Relaxed structures from a DFT study of Be on Ga's site in GaN (P63mc)

They can include metastable forms and reference structures, such as a clean host or a free molecule. Learned potentials proposed many of the starting structures, and made any amorphous part.

A periodic cell (BeGa149N150, charge -1), relaxed in DD-r2SCAN (18.4% exact exchange):
300
Lattice="15.8551 0 0 -7.9275 13.7309 0 0 0 15.4707" pbc="T T T"
Ga 3.169 1.831 0
Ga 6.343 1.831 0
Ga 4.756 4.576 0
Ga 3.169 7.322 0
Ga 6.343 7.322 0
Ga -4.757 10.068 0
Ga -1.586 10.068 0
Ga 1.584 10.07 0
Ga 4.756 10.071 0
Ga 7.927 10.07 0
Ga -6.344 12.816 0
Ga -3.172 12.816 0
Ga 0.001 12.816 0
N -0.004 1.833 1.943
N 3.17 1.831 1.945
N 6.342 1.831 1.945
N 9.516 1.833 1.943
N 12.683 1.831 1.934
N -1.587 4.577 1.934
N 1.581 4.575 1.944
N 4.756 4.576 1.946
N 7.93 4.576 1.944
N 11.098 4.577 1.934
N -3.172 7.319 1.943
N -0.004 7.321 1.944
N 3.17 7.323 1.945
N 6.342 7.323 1.945
N 9.515 7.321 1.944
N -4.757 10.069 1.945
N -1.586 10.069 1.945
N 1.584 10.07 1.946
N 4.756 10.07 1.945
N 7.928 10.07 1.946
N -6.343 12.816 1.945
N -3.172 12.816 1.945
N 0 12.816 1.945
N 3.171 12.819 1.944
N 6.341 12.819 1.944
Ga 1.581 0.918 2.579
Ga 4.756 0.917 2.579
Ga 7.931 0.918 2.579
Ga 11.105 0.922 2.587
Ga 14.262 0.922 2.587
Ga -0.01 3.664 2.587
Ga 3.167 3.663 2.581
Ga 6.345 3.663 2.581
Ga 9.522 3.664 2.587
Ga 12.683 3.662 2.577
Ga -1.588 6.399 2.587
Ga 1.582 6.406 2.58
Ga 4.756 6.408 2.58
Ga 7.93 6.406 2.58
Ga 11.1 6.399 2.587
Ga -3.172 9.149 2.579
Ga -0.001 9.151 2.581
Ga 3.17 9.154 2.58
Ga 6.342 9.154 2.58
Ga 9.513 9.151 2.581
Ga -4.758 11.9 2.579
Ga -1.585 11.9 2.579
Ga 1.587 11.902 2.581
Ga 4.756 11.904 2.58
Ga 7.924 11.902 2.581
N 1.583 0.916 4.522
N 4.756 0.916 4.524
N 7.929 0.916 4.522
N 11.107 0.924 4.529
N 14.26 0.924 4.529
N -0.012 3.665 4.529
N 3.167 3.663 4.525
N 6.344 3.663 4.525
N 9.524 3.665 4.529
N 12.683 3.662 4.5
N -1.589 6.396 4.529
N 1.583 6.407 4.524
N 4.756 6.408 4.524
N 7.928 6.407 4.524
N 11.101 6.396 4.529
N -3.172 9.152 4.522
N -0.001 9.151 4.525
N 3.17 9.154 4.524
N 6.341 9.154 4.524
N 9.513 9.151 4.525
N -4.758 11.9 4.524
N -1.585 11.9 4.524
N 1.588 11.902 4.525
N 4.756 11.902 4.524
N 7.924 11.902 4.525
Ga -0.007 1.834 5.162
Ga 3.168 1.832 5.158
Ga 6.344 1.832 5.158
Ga 9.518 1.834 5.162
Ga 12.683 1.864 5.211
Ga -1.615 4.561 5.211
Ga 1.573 4.574 5.163
Ga 4.756 4.576 5.16
Ga 7.939 4.574 5.163
Ga 11.127 4.561 5.21
Ga -3.172 7.316 5.162
Ga -0.009 7.314 5.163
Ga 3.167 7.322 5.159
Ga 6.344 7.322 5.159
Ga 9.521 7.314 5.163
Ga -4.756 10.067 5.158
Ga -1.587 10.067 5.158
Ga 1.584 10.07 5.16
Ga 4.756 10.073 5.159
Ga 7.928 10.07 5.16
Ga -6.345 12.818 5.158
Ga -3.172 12.816 5.158
Ga 0.001 12.818 5.158
Ga 3.174 12.827 5.163
Ga 6.338 12.827 5.163
N 0.001 1.83 7.1
N 3.17 1.83 7.102
N 6.342 1.83 7.102
N 9.511 1.83 7.1
N 12.683 1.937 7.138
N -1.678 4.524 7.138
N 11.19 4.524 7.138
N 1.566 4.571 7.105
N 4.756 4.574 7.104
N 7.946 4.571 7.105
N -3.172 7.325 7.1
N -0.015 7.31 7.105
N 3.167 7.321 7.103
N 6.344 7.321 7.103
N 9.527 7.31 7.105
N -4.756 10.069 7.102
N -1.587 10.069 7.102
N 1.582 10.071 7.104
N 4.756 10.073 7.103
N 7.929 10.071 7.104
N -6.342 12.817 7.102
N -3.172 12.816 7.103
N -0.001 12.817 7.102
N 3.175 12.835 7.105
N 6.337 12.835 7.105
Ga 1.576 0.921 7.734
Ga 4.756 0.918 7.735
Ga 7.936 0.921 7.734
Ga 11.132 0.966 7.728
Ga 14.235 0.966 7.728
Ga -0.062 3.666 7.728
Ga 3.158 3.663 7.734
Ga 6.354 3.663 7.734
Ga 9.573 3.666 7.728
Be 12.683 3.662 7.739
Ga -1.613 6.353 7.728
Ga 1.574 6.402 7.733
Ga 4.756 6.406 7.735
Ga 7.938 6.402 7.733
Ga 11.125 6.353 7.728
Ga -3.172 9.144 7.734
Ga -0.006 9.142 7.734
Ga 9.518 9.142 7.734
Ga 3.169 9.155 7.735
Ga 6.343 9.155 7.735
Ga -4.759 11.899 7.735
Ga -1.584 11.899 7.735
Ga 1.592 11.911 7.734
Ga 4.756 11.913 7.733
Ga 7.92 11.911 7.734
N 12.683 3.662 9.57
N 1.586 0.915 9.68
N 4.756 0.916 9.681
N 7.926 0.915 9.68
N 11.097 0.916 9.678
N 14.27 0.916 9.678
N -0.001 3.661 9.678
N 3.17 3.662 9.68
N 6.342 3.662 9.68
N 9.512 3.661 9.678
N -1.587 6.408 9.678
N 1.585 6.408 9.679
N 4.756 6.408 9.68
N 7.927 6.408 9.679
N 11.099 6.408 9.678
N -3.172 9.156 9.68
N 0 9.153 9.68
N 3.171 9.154 9.68
N 6.341 9.154 9.68
N 9.512 9.153 9.68
N -4.757 11.9 9.681
N -1.586 11.9 9.681
N 1.586 11.901 9.68
N 4.756 11.9 9.679
N 7.926 11.901 9.68
Ga -0.006 1.834 10.304
Ga 3.168 1.832 10.311
Ga 6.343 1.832 10.311
Ga 9.517 1.834 10.304
Ga 12.683 1.873 10.263
Ga -1.622 4.556 10.263
Ga 1.575 4.575 10.306
Ga 4.756 4.576 10.31
Ga 7.937 4.575 10.306
Ga 11.134 4.556 10.263
Ga -3.172 7.318 10.304
Ga -0.008 7.316 10.306
Ga 3.168 7.322 10.311
Ga 6.344 7.322 10.311
Ga 9.519 7.316 10.306
Ga -4.757 10.067 10.311
Ga -1.586 10.067 10.311
Ga 1.584 10.07 10.31
Ga 4.756 10.072 10.311
Ga 7.928 10.07 10.31
Ga -6.344 12.817 10.311
Ga -3.172 12.816 10.312
Ga 0.001 12.817 10.311
Ga 3.173 12.825 10.306
Ga 6.339 12.825 10.306
N 12.683 1.835 12.235
N -1.59 4.575 12.235
N 11.102 4.575 12.235
N 0.001 1.83 12.254
N 3.17 1.831 12.259
N 6.341 1.831 12.259
N 9.511 1.83 12.254
N 1.585 4.577 12.255
N 4.756 4.577 12.258
N 7.927 4.577 12.255
N -3.172 7.325 12.254
N 0 7.323 12.255
N 3.17 7.323 12.259
N 6.341 7.323 12.259
N 9.512 7.323 12.255
N -4.757 10.069 12.259
N -1.586 10.069 12.259
N 1.585 10.07 12.258
N 4.756 10.069 12.259
N 7.927 10.07 12.258
N -6.343 12.816 12.259
N -3.172 12.816 12.259
N -0.001 12.816 12.259
N 3.171 12.815 12.255
N 6.341 12.815 12.255
Ga 1.582 0.917 12.89
Ga 4.756 0.916 12.891
Ga 7.93 0.917 12.89
Ga 11.104 0.921 12.876
Ga 14.263 0.921 12.876
Ga -0.009 3.664 12.876
Ga 3.168 3.663 12.889
Ga 6.344 3.663 12.889
Ga 9.521 3.664 12.876
Ga 12.683 3.662 12.874
Ga -1.588 6.4 12.876
Ga 1.583 6.407 12.888
Ga 4.756 6.407 12.89
Ga 7.929 6.407 12.888
Ga 11.1 6.4 12.876
Ga -3.172 9.15 12.89
Ga -0.001 9.151 12.889
Ga 3.17 9.154 12.89
Ga 6.342 9.154 12.89
Ga 9.513 9.151 12.889
Ga -4.758 11.9 12.891
Ga -1.585 11.9 12.891
Ga 1.587 11.902 12.889
Ga 4.756 11.903 12.888
Ga 7.925 11.902 12.889
N 1.584 0.916 14.837
N 4.756 0.916 14.837
N 7.928 0.916 14.837
N 11.099 0.916 14.827
N 14.268 0.916 14.827
N -0.002 3.662 14.827
N 3.17 3.662 14.836
N 6.342 3.662 14.837
N 9.513 3.662 14.827
N 12.683 3.662 14.825
N -1.586 6.407 14.827
N 1.584 6.407 14.836
N 4.756 6.408 14.837
N 7.928 6.407 14.836
N 11.098 6.407 14.827
N -3.172 9.153 14.837
N 0 9.153 14.837
N 3.17 9.154 14.837
N 6.341 9.154 14.837
N 9.512 9.153 14.836
N -4.757 11.9 14.837
N -1.586 11.9 14.837
N 1.586 11.9 14.837
N 4.756 11.901 14.836
N 7.926 11.9 14.837
Ga -0.005 1.833 15.467
Ga 9.517 1.833 15.467
Ga 12.683 1.833 15.463
Ga -1.588 4.576 15.463
Ga 1.58 4.575 15.469
Ga 7.931 4.575 15.469
Ga 11.1 4.576 15.463
Ga -3.172 7.318 15.467
Ga -0.004 7.32 15.469
Ga 9.516 7.32 15.469
Ga 3.171 12.82 15.469
Ga 6.341 12.82 15.469

A periodic cell (BeGa149N150, net moment 1 μB), relaxed in r2SCAN:
300
Lattice="15.919 0 0 -7.9595 13.7863 0 0 0 15.5531" pbc="T T T"
Ga -0.001 1.838 0.002
Ga 3.183 1.839 0
Ga 6.366 1.839 0
Ga 9.55 1.838 0.002
Ga 1.591 4.596 0.001
Ga 4.774 4.596 0.001
Ga 7.957 4.596 0.001
Ga -3.185 7.353 0.002
Ga -0.001 7.353 0.001
Ga 3.182 7.353 0
Ga 6.366 7.353 0
Ga 9.549 7.353 0.001
Ga -4.777 10.11 0
Ga -1.593 10.11 0
Ga 1.591 10.11 0.001
Ga 4.774 10.11 0
Ga 7.958 10.11 0.001
Ga -6.369 12.867 0
Ga -3.185 12.867 0
Ga -0.001 12.867 0
Ga 3.183 12.866 0.001
Ga 6.366 12.866 0.001
N 12.734 1.838 1.949
N -1.593 4.596 1.949
N 11.142 4.596 1.949
N -0.003 1.84 1.956
N 3.182 1.839 1.954
N 6.367 1.839 1.954
N 9.552 1.84 1.956
N 1.589 4.595 1.955
N 4.774 4.595 1.955
N 7.96 4.595 1.955
N -3.185 7.351 1.956
N -0.003 7.352 1.955
N 3.182 7.353 1.954
N 6.367 7.353 1.954
N 9.552 7.352 1.955
N -4.777 10.11 1.954
N -1.593 10.11 1.954
N 1.59 10.11 1.955
N 4.774 10.111 1.954
N 7.959 10.11 1.955
N -6.37 12.868 1.954
N -3.185 12.867 1.953
N -0.001 12.868 1.954
N 3.183 12.869 1.955
N 6.366 12.869 1.955
Ga 1.59 0.92 2.593
Ga 4.774 0.92 2.593
Ga 7.959 0.92 2.593
Ga 11.145 0.921 2.596
Ga 14.323 0.921 2.596
Ga -0.004 3.678 2.596
Ga 3.182 3.677 2.595
Ga 6.367 3.677 2.595
Ga 9.553 3.678 2.596
Ga 12.734 3.677 2.585
Ga -1.593 6.43 2.596
Ga 1.59 6.434 2.595
Ga 4.774 6.434 2.593
Ga 7.959 6.434 2.595
Ga 11.142 6.43 2.596
Ga -3.185 9.191 2.593
Ga -0.001 9.19 2.595
Ga 3.182 9.191 2.593
Ga 6.366 9.191 2.593
Ga 9.55 9.19 2.595
Ga -4.777 11.948 2.593
Ga -1.593 11.948 2.593
Ga 1.591 11.949 2.595
Ga 4.774 11.949 2.595
Ga 7.957 11.949 2.595
N 1.589 0.92 4.545
N 4.774 0.92 4.546
N 7.959 0.92 4.545
N 3.18 3.678 4.548
N 6.369 3.678 4.548
N 12.734 3.677 4.527
N 1.589 6.433 4.547
N 4.774 6.434 4.547
N 7.959 6.433 4.547
N -3.185 9.19 4.545
N -0.002 9.188 4.548
N 3.183 9.191 4.547
N 6.366 9.191 4.547
N 9.55 9.188 4.548
N -4.778 11.948 4.546
N -1.593 11.948 4.546
N 1.593 11.95 4.548
N 4.774 11.95 4.547
N 7.956 11.95 4.548
N 11.147 0.924 4.55
N 14.321 0.924 4.55
N -0.008 3.679 4.55
N 9.557 3.679 4.55
N -1.595 6.427 4.55
N 11.144 6.427 4.55
Ga -0.002 1.839 5.187
Ga 3.182 1.838 5.185
Ga 6.367 1.839 5.186
Ga 9.551 1.839 5.187
Ga 12.734 1.852 5.199
Ga -1.605 4.589 5.199
Ga 1.585 4.595 5.19
Ga 4.774 4.595 5.186
Ga 7.964 4.595 5.19
Ga 11.154 4.589 5.199
Ga -0.004 7.348 5.19
Ga 9.553 7.348 5.19
Ga -3.185 7.352 5.187
Ga 3.181 7.352 5.186
Ga 6.367 7.352 5.186
Ga -4.777 10.109 5.186
Ga -1.594 10.109 5.186
Ga 1.59 10.11 5.186
Ga 4.774 10.111 5.186
Ga 7.958 10.11 5.186
Ga -6.369 12.868 5.185
Ga -3.185 12.867 5.185
Ga -0.001 12.868 5.186
Ga 3.185 12.872 5.19
Ga 6.364 12.872 5.19
N -0.002 1.839 7.136
N 3.181 1.838 7.138
N 6.368 1.838 7.138
N 9.55 1.839 7.136
N 1.564 4.589 7.142
N 4.774 4.593 7.14
N 7.985 4.589 7.142
N -0.02 7.333 7.142
N 9.569 7.333 7.142
N -3.185 7.352 7.136
N 3.178 7.351 7.139
N 6.37 7.351 7.139
N -4.776 10.109 7.138
N -1.594 10.109 7.138
N 1.588 10.111 7.14
N 4.774 10.115 7.139
N 7.96 10.111 7.14
N -6.37 12.869 7.138
N -3.185 12.867 7.138
N -0.001 12.869 7.138
N 3.191 12.894 7.142
N 6.358 12.894 7.142
N 12.734 1.971 7.164
N -1.708 4.529 7.164
N 11.257 4.529 7.164
Be 12.734 3.676 7.403
Ga 1.585 0.922 7.776
Ga 4.774 0.921 7.776
Ga 7.964 0.922 7.776
Ga 11.171 0.971 7.766
Ga 14.297 0.971 7.766
Ga -0.061 3.676 7.766
Ga 3.17 3.677 7.774
Ga 6.379 3.677 7.774
Ga 9.61 3.676 7.766
Ga -1.624 6.383 7.766
Ga 1.582 6.429 7.775
Ga 4.774 6.433 7.776
Ga 7.967 6.429 7.775
Ga 11.172 6.383 7.766
Ga -3.185 9.185 7.776
Ga -0.007 9.18 7.774
Ga 3.182 9.192 7.776
Ga 6.367 9.192 7.776
Ga 9.556 9.18 7.774
Ga -4.779 11.947 7.776
Ga -1.592 11.947 7.776
Ga 1.597 11.959 7.774
Ga 4.774 11.959 7.775
Ga 7.952 11.959 7.774
N 1.589 0.92 9.73
N 4.774 0.919 9.73
N 7.959 0.92 9.73
N 11.141 0.917 9.725
N 14.326 0.917 9.725
N 0.001 3.677 9.725
N 3.183 3.676 9.728
N 6.366 3.676 9.728
N 9.548 3.677 9.725
N -1.592 6.435 9.725
N 1.591 6.434 9.73
N 4.774 6.434 9.729
N 7.958 6.434 9.73
N 11.141 6.435 9.725
N -3.185 9.19 9.73
N -0.002 9.192 9.728
N 3.183 9.191 9.729
N 6.366 9.191 9.729
N 9.55 9.192 9.728
N -4.777 11.948 9.73
N -1.593 11.948 9.73
N 1.59 11.948 9.728
N 4.774 11.948 9.73
N 7.959 11.948 9.728
N 12.734 3.677 9.918
Ga -0.003 1.839 10.364
Ga 3.182 1.838 10.367
Ga 6.367 1.838 10.367
Ga 9.551 1.839 10.364
Ga 12.734 1.802 10.367
Ga -1.561 4.614 10.366
Ga 1.593 4.595 10.362
Ga 4.774 4.595 10.365
Ga 7.955 4.595 10.362
Ga 11.11 4.614 10.366
Ga -3.185 7.351 10.364
Ga -0.001 7.356 10.362
Ga 3.182 7.353 10.367
Ga 6.366 7.353 10.367
Ga 9.549 7.356 10.362
Ga -4.777 10.11 10.367
Ga -1.593 10.11 10.367
Ga 1.59 10.11 10.365
Ga 4.774 10.11 10.367
Ga 7.959 10.11 10.365
Ga -6.369 12.868 10.367
Ga -3.185 12.867 10.367
Ga -0.001 12.868 10.367
Ga 3.18 12.865 10.362
Ga 6.368 12.865 10.362
N -0.001 1.838 12.32
N 3.183 1.839 12.321
N 6.366 1.839 12.321
N 9.55 1.838 12.32
N 12.734 1.834 12.328
N -1.59 4.598 12.328
N 1.591 4.595 12.319
N 4.774 4.596 12.32
N 7.957 4.595 12.319
N 11.138 4.598 12.328
N -3.185 7.353 12.32
N -0.001 7.354 12.319
N 3.182 7.353 12.322
N 6.366 7.353 12.322
N 9.55 7.354 12.319
N -4.777 10.11 12.321
N -1.593 10.11 12.321
N 1.591 10.11 12.32
N 4.774 10.11 12.322
N 7.958 10.11 12.32
N -6.369 12.867 12.321
N -3.185 12.867 12.322
N -0.001 12.867 12.321
N 3.182 12.867 12.319
N 6.367 12.867 12.319
Ga 1.592 0.918 12.96
Ga 4.774 0.919 12.96
Ga 7.957 0.918 12.96
Ga 11.136 0.915 12.961
Ga 14.332 0.915 12.961
Ga 0.005 3.673 12.961
Ga 3.183 3.677 12.96
Ga 6.365 3.677 12.96
Ga 9.544 3.673 12.961
Ga 12.734 3.677 12.958
Ga -1.593 6.441 12.961
Ga 1.59 6.434 12.959
Ga 4.774 6.434 12.96
Ga 7.958 6.434 12.959
Ga 11.141 6.441 12.961
Ga -3.185 9.193 12.96
Ga -0.001 9.192 12.96
Ga 3.182 9.191 12.96
Ga 6.366 9.191 12.96
Ga 9.549 9.192 12.96
Ga -4.777 11.948 12.96
Ga -1.593 11.948 12.96
Ga 1.59 11.947 12.96
Ga 4.774 11.949 12.959
Ga 7.958 11.947 12.96
N 1.59 0.92 14.914
N 4.774 0.919 14.914
N 7.959 0.92 14.914
N 11.141 0.919 14.914
N 14.326 0.919 14.914
N -0.001 3.676 14.914
N 3.182 3.677 14.914
N 6.366 3.677 14.914
N 9.55 3.676 14.914
N 12.734 3.677 14.911
N -1.593 6.434 14.914
N 1.59 6.433 14.913
N 4.774 6.434 14.914
N 7.959 6.433 14.913
N 11.142 6.434 14.914
N -3.185 9.19 14.914
N -0.001 9.191 14.914
N 3.182 9.191 14.914
N 6.366 9.191 14.914
N 9.55 9.191 14.914
N -4.777 11.948 14.914
N -1.593 11.948 14.914
N 1.591 11.948 14.914
N 4.774 11.949 14.914
N 7.958 11.948 14.914
Ga 12.734 1.838 15.551
Ga -1.593 4.596 15.551
Ga 11.141 4.596 15.551

A periodic cell (BeGa149N150, charge -1), relaxed in r2SCAN:
300
Lattice="15.919 0 0 -7.9595 13.7863 0 0 0 15.5531" pbc="T T T"
Ga 3.181 1.839 0
Ga 6.368 1.839 0
Ga 1.586 4.594 -0.001
Ga 4.774 4.595 0.001
Ga 7.963 4.594 -0.001
Ga -0.005 7.35 -0.001
Ga 9.554 7.35 -0.001
Ga 3.181 7.352 0.001
Ga 6.368 7.352 0.001
Ga -4.777 10.109 0
Ga -1.593 10.109 0
Ga 1.59 10.11 0.001
Ga 4.774 10.112 0.001
Ga 7.959 10.11 0.001
Ga -6.37 12.868 0
Ga -3.185 12.867 0.001
Ga 0 12.868 0
Ga 3.183 12.872 -0.001
Ga 6.366 12.872 -0.001
N 12.734 1.839 1.944
N -1.594 4.595 1.944
N 11.143 4.595 1.944
N -0.005 1.84 1.953
N 3.182 1.839 1.954
N 6.367 1.839 1.954
N 9.553 1.84 1.953
N 1.587 4.594 1.954
N 4.774 4.595 1.955
N 7.962 4.594 1.954
N -3.185 7.349 1.953
N -0.004 7.351 1.954
N 3.182 7.352 1.954
N 6.367 7.352 1.955
N 9.553 7.351 1.954
N -4.777 10.109 1.954
N -1.593 10.109 1.954
N 1.59 10.11 1.955
N 4.774 10.111 1.955
N 7.959 10.11 1.955
N -6.37 12.868 1.954
N -3.185 12.867 1.954
N -0.001 12.868 1.954
N 3.183 12.871 1.954
N 6.366 12.871 1.954
Ga 1.586 0.922 2.594
Ga 4.774 0.92 2.594
Ga 7.962 0.922 2.593
Ga 11.149 0.926 2.603
Ga 14.319 0.926 2.602
Ga -0.01 3.679 2.602
Ga 3.179 3.678 2.595
Ga 6.369 3.678 2.595
Ga 9.559 3.679 2.602
Ga 12.734 3.676 2.593
Ga -1.596 6.425 2.602
Ga 1.588 6.432 2.595
Ga 4.774 6.433 2.595
Ga 7.961 6.432 2.595
Ga 11.144 6.425 2.602
Ga -3.185 9.186 2.593
Ga -0.002 9.188 2.595
Ga 3.182 9.191 2.595
Ga 6.367 9.191 2.595
Ga 9.551 9.188 2.595
Ga -4.778 11.948 2.594
Ga -1.592 11.948 2.594
Ga 1.593 11.951 2.595
Ga 4.774 11.952 2.595
Ga 7.956 11.951 2.595
N 1.589 0.92 4.545
N 4.774 0.92 4.547
N 7.96 0.92 4.545
N 3.179 3.678 4.548
N 6.369 3.678 4.548
N 12.734 3.677 4.525
N 1.589 6.433 4.547
N 4.774 6.434 4.547
N 7.96 6.433 4.547
N -3.185 9.189 4.545
N -0.001 9.188 4.548
N 3.183 9.191 4.547
N 6.366 9.191 4.547
N 9.55 9.188 4.548
N -4.778 11.948 4.547
N -1.593 11.948 4.547
N 1.594 11.95 4.548
N 4.774 11.95 4.547
N 7.955 11.95 4.548
N 11.151 0.927 4.553
N 14.317 0.927 4.553
N -0.013 3.68 4.553
N 9.562 3.68 4.553
N -1.596 6.422 4.553
N 11.145 6.422 4.553
Ga -0.007 1.842 5.19
Ga 3.18 1.839 5.187
Ga 6.369 1.839 5.187
Ga 9.556 1.842 5.19
Ga 12.734 1.871 5.241
Ga -1.622 4.579 5.24
Ga 1.579 4.593 5.191
Ga 4.774 4.594 5.188
Ga 7.97 4.593 5.191
Ga 11.17 4.579 5.241
Ga -3.185 7.346 5.19
Ga -0.01 7.344 5.191
Ga 9.558 7.344 5.191
Ga 3.18 7.351 5.187
Ga 6.369 7.351 5.187
Ga -4.776 10.107 5.187
Ga -1.594 10.107 5.187
Ga 1.59 10.111 5.188
Ga 4.774 10.113 5.187
Ga 7.959 10.111 5.188
Ga -6.371 12.869 5.187
Ga -3.185 12.867 5.186
Ga 0.001 12.869 5.187
Ga 3.186 12.879 5.191
Ga 6.363 12.879 5.191
N -0.001 1.838 7.137
N 3.182 1.838 7.139
N 6.367 1.838 7.139
N 9.549 1.838 7.137
N 1.571 4.59 7.142
N 4.774 4.593 7.141
N 7.977 4.59 7.142
N -0.016 7.339 7.142
N 9.565 7.339 7.142
N -3.185 7.354 7.137
N 3.179 7.351 7.14
N 6.369 7.351 7.14
N -4.776 10.11 7.139
N -1.594 10.11 7.139
N 1.588 10.111 7.141
N 4.774 10.114 7.14
N 7.961 10.111 7.141
N -6.369 12.868 7.139
N -3.185 12.867 7.139
N -0.001 12.868 7.139
N 3.187 12.887 7.142
N 6.362 12.887 7.142
N 12.734 1.951 7.177
N -1.691 4.539 7.177
N 11.24 4.539 7.177
Ga 1.581 0.924 7.776
Ga 4.774 0.922 7.777
Ga 7.967 0.925 7.776
Ga 11.178 0.971 7.77
Ga 14.29 0.971 7.77
Ga -0.064 3.682 7.77
Ga 3.17 3.678 7.776
Ga 6.379 3.678 7.776
Ga 9.612 3.682 7.77
Be 12.734 3.676 7.78
Ga -1.62 6.377 7.77
Ga 1.58 6.428 7.775
Ga 4.774 6.432 7.776
Ga 7.969 6.428 7.775
Ga 11.169 6.377 7.77
Ga -3.185 9.18 7.776
Ga -0.007 9.179 7.776
Ga 3.181 9.192 7.776
Ga 6.367 9.192 7.777
Ga 9.555 9.179 7.776
Ga -4.779 11.947 7.777
Ga -1.591 11.947 7.777
Ga 1.598 11.959 7.776
Ga 4.774 11.961 7.775
Ga 7.951 11.959 7.776
N 12.734 3.677 9.613
N 1.592 0.919 9.731
N 4.774 0.92 9.731
N 7.957 0.919 9.731
N 11.141 0.92 9.728
N 14.326 0.92 9.728
N -0.002 3.676 9.728
N 3.181 3.677 9.73
N 6.367 3.677 9.73
N 9.551 3.676 9.728
N -1.594 6.434 9.728
N 1.591 6.434 9.73
N 4.774 6.434 9.731
N 7.958 6.434 9.73
N 11.143 6.434 9.728
N -3.185 9.192 9.731
N -0.001 9.19 9.73
N 3.183 9.191 9.731
N 6.366 9.191 9.731
N 9.55 9.19 9.73
N -4.777 11.948 9.731
N -1.593 11.948 9.731
N 1.592 11.949 9.73
N 4.774 11.948 9.73
N 7.957 11.949 9.73
Ga 12.734 1.882 10.319
Ga -1.631 4.574 10.319
Ga 11.179 4.574 10.319
Ga -0.006 1.841 10.36
Ga 3.18 1.839 10.367
Ga 6.368 1.839 10.367
Ga 9.555 1.841 10.36
Ga 1.58 4.593 10.362
Ga 4.774 4.594 10.366
Ga 7.968 4.593 10.362
Ga -3.185 7.347 10.36
Ga -0.009 7.345 10.362
Ga 9.557 7.345 10.362
Ga 3.18 7.352 10.367
Ga 6.369 7.352 10.367
Ga -4.777 10.108 10.367
Ga -1.593 10.108 10.367
Ga 1.59 10.111 10.366
Ga 4.774 10.113 10.367
Ga 7.959 10.111 10.366
Ga -6.371 12.869 10.367
Ga -3.185 12.867 10.368
Ga 0.001 12.869 10.367
Ga 3.185 12.877 10.362
Ga 6.364 12.877 10.362
N 0 1.838 12.318
N 3.183 1.838 12.323
N 6.366 1.838 12.323
N 9.549 1.838 12.318
N 12.734 1.843 12.299
N -1.598 4.593 12.299
N 1.59 4.596 12.319
N 4.774 4.595 12.322
N 7.958 4.596 12.32
N 11.146 4.593 12.299
N -3.185 7.354 12.318
N -0.001 7.353 12.32
N 3.182 7.353 12.323
N 6.366 7.353 12.323
N 9.55 7.353 12.32
N -4.777 10.11 12.323
N -1.593 10.11 12.323
N 1.59 10.11 12.322
N 4.774 10.11 12.323
N 7.959 10.11 12.322
N -6.369 12.867 12.323
N -3.185 12.867 12.323
N -0.001 12.867 12.323
N 3.183 12.867 12.319
N 6.366 12.867 12.319
Ga 11.148 0.925 12.946
Ga 14.32 0.925 12.946
Ga -0.01 3.679 12.946
Ga 9.558 3.679 12.946
Ga 12.734 3.676 12.945
Ga -1.595 6.425 12.946
Ga 11.144 6.425 12.946
Ga 1.587 0.921 12.959
Ga 4.774 0.92 12.96
Ga 7.961 0.921 12.959
Ga 3.18 3.678 12.959
Ga 6.369 3.678 12.959
Ga 1.588 6.432 12.958
Ga 4.774 6.433 12.96
Ga 7.96 6.432 12.958
Ga -3.185 9.187 12.959
Ga -0.002 9.188 12.959
Ga 3.182 9.191 12.96
Ga 6.367 9.191 12.96
Ga 9.55 9.188 12.959
Ga -4.778 11.948 12.96
Ga -1.592 11.948 12.96
Ga 1.593 11.95 12.959
Ga 7.956 11.95 12.959
Ga 4.774 11.951 12.958
N 1.59 0.92 14.915
N 4.774 0.92 14.915
N 7.959 0.92 14.915
N 11.143 0.92 14.905
N 14.325 0.92 14.905
N -0.002 3.677 14.905
N 3.182 3.677 14.914
N 6.367 3.677 14.914
N 9.551 3.677 14.905
N 12.734 3.677 14.904
N -1.594 6.433 14.905
N 1.59 6.433 14.914
N 4.774 6.434 14.915
N 7.959 6.433 14.914
N 11.142 6.433 14.905
N -3.185 9.19 14.915
N -0.001 9.19 14.914
N 3.182 9.191 14.915
N 6.366 9.191 14.915
N 9.55 9.19 14.914
N -4.777 11.948 14.915
N -1.593 11.948 14.915
N 1.591 11.948 14.914
N 4.774 11.949 14.914
N 7.957 11.948 14.914
Ga 12.734 1.84 15.547
Ga -1.595 4.595 15.547
Ga 11.144 4.595 15.547
Ga -0.006 1.841 15.551
Ga 9.554 1.841 15.551
Ga -3.185 7.348 15.551
